Relaxed structures from a DFT study of the aqueous cleavage of the Si-N bond of Si(NHSiH3)2F-NHSiH3 (a cluster model of silicon nitride) by NH2OH (by its O); 3 further explicit waters

They can include metastable forms and fragments. Learned potentials proposed many of the starting structures.

The reactants' complex (1 F, 21 H, 4 N, 4 O and 4 Si atoms, singlet), relaxed in B3LYP-D4 in a continuum of water:
34
pbc="F F F"
F 2.141 -0.29 1.247
Si 0.533 -0.534 1.386
N -0.224 1 1.268
Si -1.79 1.264 0.534
N 0.021 -1.526 0.11
Si -0.915 -2.979 0.222
N 0.253 -1.263 2.899
Si -0.849 -0.778 4.15
O -0.118 2.86 -2.934
N -0.464 1.6 -3.504
O 0.859 -0.635 -2.593
O 1.487 2.421 -0.814
O 3.154 0.299 -1.47
H 0.049 1.704 1.96
H -2.814 0.317 1.041
H -2.197 2.649 0.868
H -1.711 1.106 -0.934
H 0.284 -1.242 -0.846
H -0.171 -4.09 0.872
H -2.162 -2.769 1
H -1.264 -3.388 -1.161
H 0.839 -2.068 3.132
H -0.375 0.415 4.9
H -2.173 -0.446 3.571
H -0.983 -1.91 5.096
H -0.322 1.705 -4.513
H 0.476 2.651 -2.165
H -1.475 1.492 -3.371
H 0.886 -1.255 -3.337
H 0.376 0.18 -2.933
H 0.959 1.99 -0.113
H 2.157 1.738 -1.059
H 2.383 -0.125 -1.926
H 3.15 -0.094 -0.582

The products' complex (1 F, 21 H, 4 N, 4 O and 4 Si atoms, singlet), relaxed in B3LYP-D4 in a continuum of water:
34
pbc="F F F"
F -0.651 -1.051 1.632
Si 0.309 0.275 1.058
N 1.513 0.052 2.278
Si 2.991 0.921 2.454
N -1.014 1.382 1.195
Si -1.027 3.053 0.777
N -1.729 -1.165 -1.69
Si -1.929 -0.056 -3.013
O 1.368 1.801 0.505
N 1.851 1.799 -0.79
O 0.604 -0.427 -0.431
O -0.165 -3.604 0.811
O -1.042 -4.147 -1.756
H 1.336 -0.684 2.959
H 2.842 2.338 2.878
H 3.749 0.233 3.539
H 3.859 0.896 1.246
H -1.882 1.003 1.569
H -0.628 3.328 -0.63
H -2.439 3.511 0.92
H -0.206 3.926 1.657
H -2.415 -1.089 -0.936
H -0.774 -0.232 -3.927
H -3.179 -0.24 -3.801
H -1.931 1.318 -2.455
H -0.36 -2.691 1.116
H -0.22 -0.759 -0.894
H 2.881 1.85 -0.794
H 1.477 2.601 -1.32
H 1.536 0.904 -1.233
H -0.764 -3.988 -0.822
H -1.825 -4.713 -1.689
H -0.532 -4.182 1.497
H -1.606 -2.161 -1.912

An intermediate (1 F, 21 H, 4 N, 4 O and 4 Si atoms, singlet), relaxed in B3LYP-D4 in a continuum of water:
34
pbc="F F F"
F 0.434 -1.648 0.003
Si 0.528 0.096 -0.124
N 0.082 -0.008 -1.813
Si 0.264 -1.458 -2.765
N 2.19 0.044 0.354
Si 3.068 -1.349 0.881
N 0.582 2.109 -0.238
Si 0.562 2.982 1.346
O -1.018 -3.063 1.783
N -1.587 -1.88 2.342
O -3.053 1.603 0.378
O -0.659 0.328 1.019
O -2.804 0.364 -2.132
H 0.219 0.838 -2.367
H -0.772 -2.465 -2.437
H 0.086 -1.054 -4.184
H 1.598 -2.096 -2.635
H 2.738 0.901 0.345
H 2.448 -2.013 2.056
H 4.42 -0.876 1.281
H 3.244 -2.382 -0.172
H -1.837 0.236 -1.989
H 1.333 2.202 2.331
H -0.841 3.176 1.746
H 1.215 4.292 1.118
H -0.432 -2.721 1.077
H -2.603 -1.996 2.278
H -3.121 1.245 -0.533
H -2.207 1.212 0.69
H 1.384 2.407 -0.808
H -0.241 2.407 -0.777
H -0.999 -0.481 1.51
H -2.861 0.947 -2.905
H -1.358 -1.899 3.341

An intermediate (1 F, 21 H, 4 N, 4 O and 4 Si atoms, singlet), relaxed in B3LYP-D4 in a continuum of water:
34
pbc="F F F"
F -0.601 -0.65 1.966
Si 0.192 0.333 0.75
N 1.621 -0.68 0.858
Si 1.966 -1.731 2.194
N -1.073 -0.08 -0.373
Si -2.388 -1.153 -0.082
N 0.005 1.737 1.77
Si -0.937 1.842 3.209
O 1.12 1.32 -0.519
N 0.449 2.39 -1.11
O -0.43 1.383 -3.51
O 1.199 -2.511 -1.329
O 0.17 -1.26 -3.539
H 2.454 -0.3 0.406
H 3.38 -2.17 2.045
H 1.835 -1.087 3.528
H 1.11 -2.942 2.182
H 1.303 -1.886 -0.568
H -3.171 -1.233 -1.347
H -1.985 -2.543 0.267
H -3.31 -0.682 0.984
H 0.617 2.533 1.598
H -0.917 3.265 3.648
H -0.43 1.03 4.349
H -2.353 1.454 2.988
H 0.532 -3.149 -1.033
H 0.038 2.09 -2.041
H 1.119 3.154 -1.273
H -0.932 0.144 -1.354
H -1.389 1.419 -3.64
H -0.201 0.417 -3.528
H 0.555 -1.687 -2.731
H -0.299 2.756 -0.497
H 0.752 -1.525 -4.268

An intermediate (1 F, 21 H, 4 N, 4 O and 4 Si atoms, singlet), relaxed in B3LYP-D4 in a continuum of water:
34
pbc="F F F"
F -0.772 -0.565 1.689
Si 0.244 0.264 0.52
N 1.595 -0.634 1.104
Si 1.591 -1.848 2.331
N -0.811 -0.598 -0.788
Si -2.479 -1.156 -0.363
N -0.367 1.771 1.093
Si -1.356 2.04 2.485
O 1.264 0.952 -0.764
N 0.641 1.842 -1.694
O -2.156 2.379 -1.743
O 0.84 -2.735 -1.667
O 2.729 -0.823 -2.21
H 2.494 -0.457 0.661
H 2.989 -2.347 2.442
H 1.187 -1.343 3.668
H 0.722 -3.01 2.011
H -0.249 -1.428 -1.11
H -3.139 -1.431 -1.661
H -2.367 -2.401 0.416
H -3.188 -0.08 0.346
H -0.005 2.615 0.654
H -1.473 3.515 2.645
H -0.774 1.496 3.739
H -2.729 1.491 2.354
H 0.531 -3.128 -2.497
H -1.182 2.198 -1.705
H 0.966 1.541 -2.618
H -0.854 0.002 -1.621
H -2.428 2.372 -0.813
H 2.272 -0.148 -1.645
H 1.592 -2.145 -1.924
H 1.08 2.756 -1.54
H 3.593 -0.96 -1.793

An intermediate (1 F, 21 H, 4 N, 4 O and 4 Si atoms, singlet), relaxed in B3LYP-D4 in a continuum of water:
34
pbc="F F F"
F -1.451 -1.352 0.417
Si -0.09 -0.694 -0.403
N -0.997 0.703 -0.871
Si -2.693 0.944 -0.668
N 0.005 -2.105 -1.408
Si -1.045 -3.474 -1.351
N 1.575 0.043 -1.196
Si 3.124 -0.669 -0.618
O 0.858 -0.647 1.01
N 0.328 -0.907 2.309
O -0.163 3.37 1.484
O 1.786 2.771 -0.345
O -1.139 1.293 2.956
H -0.513 1.464 -1.341
H -3.126 1.033 0.752
H -3.514 -0.118 -1.305
H -3.031 2.239 -1.318
H 0.716 -2.149 -2.135
H -2.467 -3.15 -1.637
H -1.009 -4.19 -0.048
H -0.578 -4.421 -2.4
H 1.511 0.008 -2.22
H 2.962 -2.116 -0.382
H 4.113 -0.463 -1.705
H 3.563 0.058 0.586
H -0.935 3.732 1.024
H -0.139 -1.819 2.273
H 1.162 -1.039 2.888
H -0.515 2.602 2.006
H 1.066 2.983 0.302
H 1.606 1.059 -0.958
H 1.688 3.428 -1.051
H -0.631 0.446 2.752
H -2.029 1.138 2.602
